Relaxed structures: Fm-3m Al(110) on I-42d CdSiAs2(110)

4 cells of Al(110) on 1 of CdSiAs2(110), with [1-11] along [1-11]; the film is strained by +4.9% and −3.0% in the plane and −0.8% along its normal. The learned potential PET-MAD placed the film on the substrate, for up to three pairs of terminations. DFT then relaxed up to 6 Å on each side of the interface, with the rest of the substrate held and the rest of the film rigid, and the same atoms of each slab alone.

The interface (Al36As22Cd11Si11), relaxed in r2SCAN+rVV10:
80
Lattice="6.8707 0 0 -1.8043 6.6295 0 0 0 48" pbc="T T F"
As 2.677 6.015 6.674
As -0.189 2.437 7.169
Si 6.366 0.138 7.625
Cd 2.218 3.59 7.569
As -0.794 5.722 9.055
Cd 1.731 6.607 9.143
Si 5.933 3.349 9.213
As 3.702 2.596 9.473
As 0.249 2.643 11.162
Cd 0.019 0.017 11.349
Si 2.505 3.314 11.359
As 2.62 5.673 11.49
As 3.515 2.352 13.254
Si 3.435 0 13.423
Cd -0.902 3.315 13.423
As -0.618 5.935 13.592
As 2.818 5.935 15.34
Si 0 0 15.509
Cd 2.533 3.315 15.509
As 0.08 2.352 15.678
As -0.822 5.667 17.426
Cd 3.435 0 17.595
Si -0.902 3.315 17.595
As 3.72 2.62 17.764
As 0.285 2.62 19.512
Cd 0 0 19.681
Si 2.533 3.315 19.681
As 2.613 5.667 19.849
As 3.515 2.352 21.598
Si 3.435 0 21.767
Cd -0.902 3.315 21.767
As -0.618 5.935 21.935
As 2.82 5.941 23.683
Si -0.007 0.033 23.838
Cd 2.57 3.319 23.851
As 0.113 2.385 24.018
As -0.836 5.713 25.765
Si -0.87 3.348 25.94
Cd 1.66 6.614 25.957
As 3.789 2.595 26.067
As 0.326 2.655 27.878
Cd 4.911 6.609 27.95
Si 2.642 3.313 27.988
As 2.202 5.634 28.346
Al 0.681 4.047 30.043
Al 5.038 0.503 30.237
Al 3 2.304 30.257
Al -1.397 5.622 30.428
Al 0.589 1.538 31.553
Al 5.287 3.108 31.552
Al 3.085 4.766 31.641
Al 0.922 6.48 31.633
Al 5.115 0.669 33.048
Al 2.934 2.31 33.046
Al 0.756 3.98 33.007
Al -1.407 5.634 33.088
Al 0.584 1.5 34.408
Al 5.277 3.151 34.415
Al 3.11 4.806 34.414
Al 0.949 6.472 34.426
Al 5.1 0.668 35.779
Al 2.931 2.325 35.779
Al 0.763 3.982 35.779
Al -1.406 5.64 35.779
Al 0.58 1.494 37.215
Al 5.282 3.152 37.215
Al 3.113 4.809 37.215
Al 0.944 6.466 37.215
Al 5.101 0.665 38.558
Al 2.933 2.322 38.558
Al 0.764 3.98 38.558
Al -1.405 5.637 38.558
Al 0.579 1.493 40.029
Al 5.281 3.151 40.029
Al 3.112 4.808 40.029
Al 0.944 6.465 40.029
Al 5.099 0.663 41.312
Al 2.931 2.32 41.312
Al 0.762 3.977 41.312
Al -1.407 5.635 41.312

The strained slab of Fm-3m Al(110) alone (Al36), relaxed in r2SCAN+rVV10:
36
Lattice="6.8707 0 0 -1.8043 6.6295 0 0 0 25.6" pbc="T T F"
Al 5.106 0.67 7.272
Al 2.938 2.328 7.272
Al 0.769 3.985 7.272
Al -1.4 5.643 7.272
Al 0.587 1.499 8.561
Al 5.289 3.157 8.561
Al 3.12 4.814 8.561
Al 0.951 6.471 8.561
Al 5.106 0.672 10.029
Al 2.938 2.329 10.029
Al 0.769 3.987 10.029
Al -1.4 5.644 10.029
Al 0.587 1.502 11.395
Al 5.289 3.159 11.395
Al 3.12 4.816 11.395
Al 0.951 6.474 11.395
Al 5.106 0.675 12.793
Al 2.937 2.332 12.793
Al 0.769 3.989 12.793
Al -1.4 5.647 12.793
Al 0.586 1.501 14.228
Al 5.288 3.159 14.228
Al 3.119 4.816 14.228
Al 0.95 6.473 14.228
Al 5.107 0.672 15.571
Al 2.939 2.329 15.571
Al 0.77 3.987 15.571
Al -1.399 5.644 15.571
Al 0.585 1.5 17.042
Al 5.287 3.157 17.042
Al 3.118 4.815 17.042
Al 0.95 6.472 17.042
Al 5.105 0.67 18.325
Al 2.937 2.327 18.325
Al 0.768 3.984 18.325
Al -1.401 5.642 18.325
